Relaxed structures from a DFT study of the reaction Hf-O + NH3 → Hf-NH2 + H-O of one molecule with one Hf-O bond in amorphous HfSiO4

They can include metastable forms, forms that only their symmetry keeps from distorting, and reference structures, such as a clean host or a free molecule. Many lattices were held, and may come from another functional. Learned potentials proposed many of the starting structures, and made any amorphous part.

A cell of the film with the gas or its products, at a minimum along the reaction's path (3 H, 18 Hf, 1 N, 72 O and 18 Si atoms), relaxed in r2SCAN+rVV10:
112
Lattice="11.572 0.3556 0.354 0.3579 11.0321 -0.2844 0.3497 -0.2862 11.2527" pbc="T T T"
Si 4.719 8.694 -0.082
Hf 0.665 9.72 -0.127
O 1.257 0.501 0.098
O 8.252 11.233 0.233
Hf 3.476 0.761 0.306
Si 7.26 7.177 0.299
O 5.376 1.281 0.361
O 10.295 9.422 0.405
Si 6.94 1.518 0.728
O 5.991 8.11 0.699
O 4.066 9.971 0.663
O 11.509 3.955 0.842
O 2.713 4.369 0.998
Si 9.466 10.673 1.122
O 10.441 0.643 1.534
Si 11.149 5.424 1.528
Hf 0.32 1.681 1.716
O 1.358 9.293 1.703
O 2.469 1.803 1.794
O 7.952 6.93 1.754
O 0.818 5.781 1.984
O 7.061 1.955 2.294
Si 2.295 5.178 2.303
O 7.393 4.497 2.368
O 9.906 5.413 2.517
O 8.815 10.264 2.535
Si 8.338 5.731 2.744
O 4.986 3.488 2.833
O 3.403 6.21 2.896
Si 6.58 3.301 3.08
Si 0.939 9.9 3.13
O 0.708 0.496 3.42
Hf 3.483 2.39 3.358
O 11.317 3.309 3.413
O 2.154 4.125 3.543
O 4.374 0.642 3.623
O 10.992 9.786 3.739
Si 9.44 10.152 4.027
H 11.699 6.952 4.06
O 8.253 5.994 4.343
Si 3.468 6.306 4.527
O 1.695 9.573 4.549
H 10.202 7.22 4.64
O 6.849 3.314 4.666
Hf 0.481 3.44 4.811
H 11.352 8.336 4.811
O 8.813 8.859 4.791
N 11.19 7.332 4.86
O 2.251 2.175 5.013
O 1.994 6.754 5.033
O 9.002 0.471 5.148
O 4.278 7.636 5.078
Si 4.605 0.367 5.196
O 6.317 10.602 5.32
O 4.217 5.181 5.475
O 3.67 10.672 5.542
O 4.758 1.954 5.793
Hf 1.312 0.464 5.908
O 10.771 5.103 5.992
Hf 8.727 5.368 6.117
O 11.351 2.246 6.169
Hf 2.701 8.613 6.156
O 6.817 7.8 6.281
Si 8.319 8.39 6.274
O 1.616 4.395 6.423
O 8.723 3.39 6.508
Hf 0.532 6.212 6.472
Hf 6.538 3.084 6.619
Hf 3.24 3.202 6.669
Hf 5.263 6.716 6.721
Hf 9.507 1.489 6.808
O 0.685 8.263 6.766
Si 7.049 10.834 6.758
O 9.254 7.194 6.87
O 11.302 11.06 6.929
O 7.327 1.275 7.007
O 6.797 5.241 7.025
O 8.239 9.796 7.099
O 1.947 10.225 7.296
O 2.319 1.637 7.455
O 2.572 6.868 7.456
O 4.376 8.693 7.475
O 4.846 3.639 7.73
O 5.939 10.829 7.917
Si 11.744 9.925 8.06
O 4.823 6.268 8.631
Si 4.95 9.745 8.572
O 7.274 3.283 8.742
O 9.305 1.595 8.796
O 11.444 6.139 8.783
O 10.514 9.054 8.75
Hf 1.67 0.749 9.201
O 0.444 2.26 9.166
Hf 6.059 4.797 9.286
O 3.828 10.656 9.343
Hf 2.821 6.58 9.393
Si 8.58 2.769 9.607
O 12.165 10.655 9.555
O 5.693 8.908 9.729
O 9.59 4.034 9.808
O 2.253 4.639 9.793
Hf 11.49 4.402 10
O 1.242 7.748 10.028
Hf 10.597 7.648 10.079
O 3.004 2.109 10.346
O 4.785 4.003 10.469
O 8.718 7.526 10.56
Si 3.258 3.662 10.701
O 7.069 5.607 10.738
O 3.87 7.354 10.875
O 7.97 2.364 11.051
O 11.188 5.988 11.424

A cell of the film after the reaction (3 H, 18 Hf, 1 N, 72 O and 18 Si atoms), relaxed in r2SCAN+rVV10:
112
Lattice="11.572 0.3556 0.354 0.3579 11.0321 -0.2844 0.3497 -0.2862 11.2527" pbc="T T T"
Hf 0.624 9.79 -0.139
O 1.242 0.544 0.079
Hf 3.431 0.739 0.299
Si 7.244 7.185 0.294
O 8.189 11.188 0.27
O 5.33 1.246 0.358
O 10.27 9.472 0.362
O 3.99 9.924 0.601
Si 6.892 1.488 0.722
O 5.981 8.136 0.694
O 11.485 3.947 0.828
O 2.76 4.305 1.021
Si 9.461 10.702 1.112
O 10.407 0.701 1.49
Si 11.162 5.426 1.509
Hf 0.285 1.726 1.744
O 1.282 9.349 1.692
O 2.425 1.756 1.824
O 0.887 5.811 1.815
O 7.889 6.875 1.765
O 7.021 1.925 2.284
Si 2.322 5.204 2.268
O 7.413 4.454 2.386
O 9.911 5.427 2.483
O 8.967 10.23 2.557
O 4.957 3.481 2.759
Si 8.345 5.699 2.766
O 3.4 6.275 2.867
Si 6.541 3.278 3.057
Si 0.925 9.904 3.146
O 0.538 0.504 3.442
Hf 3.445 2.424 3.35
O 11.362 3.38 3.431
O 2.188 4.194 3.542
O 4.293 0.647 3.664
H 0.439 6.482 3.744
O 11.095 9.591 3.986
Si 9.535 10.087 4.059
O 8.33 5.898 4.383
H 10.555 6.252 4.476
Si 3.511 6.37 4.497
O 1.851 9.701 4.471
O 6.733 3.266 4.644
Hf 0.437 3.691 4.827
N 11.527 6.269 4.783
O 8.82 8.816 4.751
O 2.19 2.263 5
O 4.38 7.69 5.023
O 9.082 0.425 5.149
O 2.1 6.888 5.105
Si 4.575 0.377 5.228
O 6.288 10.586 5.323
O 4.266 5.252 5.45
H 11.6 9.067 5.744
O 3.667 10.712 5.656
O 4.711 1.958 5.812
Hf 1.253 0.565 5.863
O 11.316 2.346 6.111
Hf 2.755 8.675 6.072
Hf 8.725 5.408 6.236
O 7.016 7.688 6.33
Si 8.464 8.393 6.267
O 8.598 3.405 6.432
O 1.664 4.52 6.454
O 10.656 4.935 6.542
Hf 0.445 6.252 6.511
Hf 6.487 3.071 6.598
O 12.011 8.777 6.589
Hf 9.496 1.585 6.744
Hf 3.193 3.216 6.67
Hf 5.338 6.755 6.654
Si 7.073 10.818 6.736
O 9.499 7.267 6.831
O 11.316 11.185 6.931
O 7.313 1.271 6.956
O 6.769 5.233 7.08
O 8.298 9.807 7.063
O 1.874 10.128 7.301
O 2.252 1.635 7.427
O 4.437 8.678 7.401
O 2.181 7.232 7.575
O 4.799 3.616 7.724
O 5.999 10.785 7.932
Si 11.781 10.037 8.026
O 4.629 6.214 8.46
Si 4.954 9.728 8.543
O 9.27 1.643 8.735
O 7.205 3.285 8.75
O 10.771 8.932 8.672
O 11.467 6.149 8.865
O 0.424 2.276 9.14
Hf 1.652 0.785 9.206
Hf 5.987 4.829 9.22
O 3.82 10.645 9.294
Hf 2.724 6.594 9.379
Si 8.522 2.77 9.592
O 12.094 10.763 9.551
O 5.66 8.851 9.693
O 9.522 4.037 9.831
O 2.215 4.641 9.82
Hf 11.426 4.394 9.992
Hf 10.642 7.626 10.138
O 1.223 7.762 10.169
O 3.001 2.109 10.332
O 4.762 4.023 10.438
O 7.006 5.687 10.646
O 8.744 7.534 10.593
Si 3.245 3.667 10.699
O 3.886 7.267 10.825
O 7.935 2.306 11.028
Si 5.041 8.364 11.141
O 11.136 5.979 11.417

A cell of the film after the reaction (3 H, 18 Hf, 1 N, 72 O and 18 Si atoms), relaxed in r2SCAN+rVV10:
112
Lattice="11.572 0.3556 0.354 0.3579 11.0321 -0.2844 0.3497 -0.2862 11.2527" pbc="T T T"
Si 4.685 8.705 -0.07
Hf 0.665 9.778 -0.132
O 1.23 0.561 0.089
Hf 3.433 0.789 0.317
O 5.342 1.276 0.339
O 8.218 11.222 0.256
Si 7.227 7.194 0.362
O 10.304 9.472 0.405
Si 6.905 1.511 0.716
O 5.944 8.125 0.738
O 4.012 9.987 0.651
O 11.482 3.997 0.83
O 2.752 4.361 0.996
Si 9.46 10.705 1.131
O 10.413 0.695 1.534
Si 11.149 5.478 1.494
O 1.364 9.366 1.7
Hf 0.277 1.727 1.764
O 2.408 1.811 1.828
O 0.876 5.873 1.82
O 7.867 6.915 1.84
Si 2.316 5.246 2.242
O 7.003 1.954 2.278
O 7.431 4.471 2.412
O 9.917 5.478 2.489
O 8.874 10.246 2.547
O 4.945 3.542 2.746
Si 8.351 5.72 2.804
O 3.392 6.353 2.818
Si 6.525 3.304 3.058
Si 0.905 9.895 3.146
Hf 3.423 2.492 3.348
O 11.353 3.386 3.442
O 0.571 0.5 3.479
O 2.17 4.271 3.533
O 4.317 0.742 3.652
O 11.043 9.569 3.781
H 11.801 6.677 3.943
Si 9.513 10.057 4.026
H 1.456 7.304 4.252
O 8.343 5.894 4.422
Si 3.594 6.453 4.428
O 1.741 9.621 4.527
H 10.441 6.307 4.633
O 6.685 3.285 4.651
O 8.797 8.795 4.74
N 11.445 6.263 4.802
Hf 0.398 3.704 4.851
O 2.042 6.96 4.946
O 2.171 2.307 4.993
O 9.098 0.391 5.136
O 4.321 7.778 5.055
Si 4.555 0.424 5.214
O 6.242 10.605 5.328
O 4.253 5.332 5.401
O 3.617 10.753 5.575
Hf 1.216 0.576 5.858
O 4.693 1.978 5.858
O 11.285 2.355 6.12
Hf 2.724 8.77 6.189
Hf 8.713 5.393 6.277
O 6.922 7.732 6.316
Si 8.399 8.395 6.254
O 8.592 3.391 6.423
O 1.656 4.561 6.401
Hf 6.476 3.094 6.61
O 10.653 4.95 6.614
Hf 0.441 6.262 6.568
Hf 9.481 1.541 6.74
Hf 3.175 3.241 6.677
Hf 5.269 6.787 6.727
O 0.65 8.337 6.676
Si 7.042 10.84 6.729
O 7.303 1.283 6.928
O 9.417 7.273 6.856
O 11.304 11.146 6.926
O 8.252 9.816 7.04
O 6.767 5.266 7.106
O 1.918 10.292 7.299
O 2.223 1.707 7.439
O 2.547 6.971 7.411
O 4.425 8.758 7.466
O 4.781 3.721 7.705
Si 11.724 9.976 8.035
O 5.995 10.851 7.952
O 4.786 6.318 8.614
Si 4.974 9.795 8.599
O 9.271 1.633 8.735
O 7.208 3.275 8.743
O 10.518 9.083 8.74
O 11.469 6.222 8.866
Hf 1.636 0.794 9.201
O 0.403 2.293 9.183
Hf 6.048 4.846 9.27
O 3.824 10.698 9.334
Hf 2.788 6.62 9.366
O 12.141 10.697 9.548
Si 8.534 2.771 9.582
O 9.522 4.059 9.792
O 2.24 4.679 9.792
O 5.68 8.927 9.753
Hf 11.418 4.429 9.993
O 1.243 7.807 10.033
Hf 10.573 7.712 10.12
O 2.99 2.139 10.338
O 4.774 4.031 10.434
Si 3.251 3.693 10.679
O 7.043 5.654 10.74
O 8.705 7.567 10.654
O 3.847 7.356 10.863
O 7.954 2.339 11.031
O 11.134 6.026 11.401
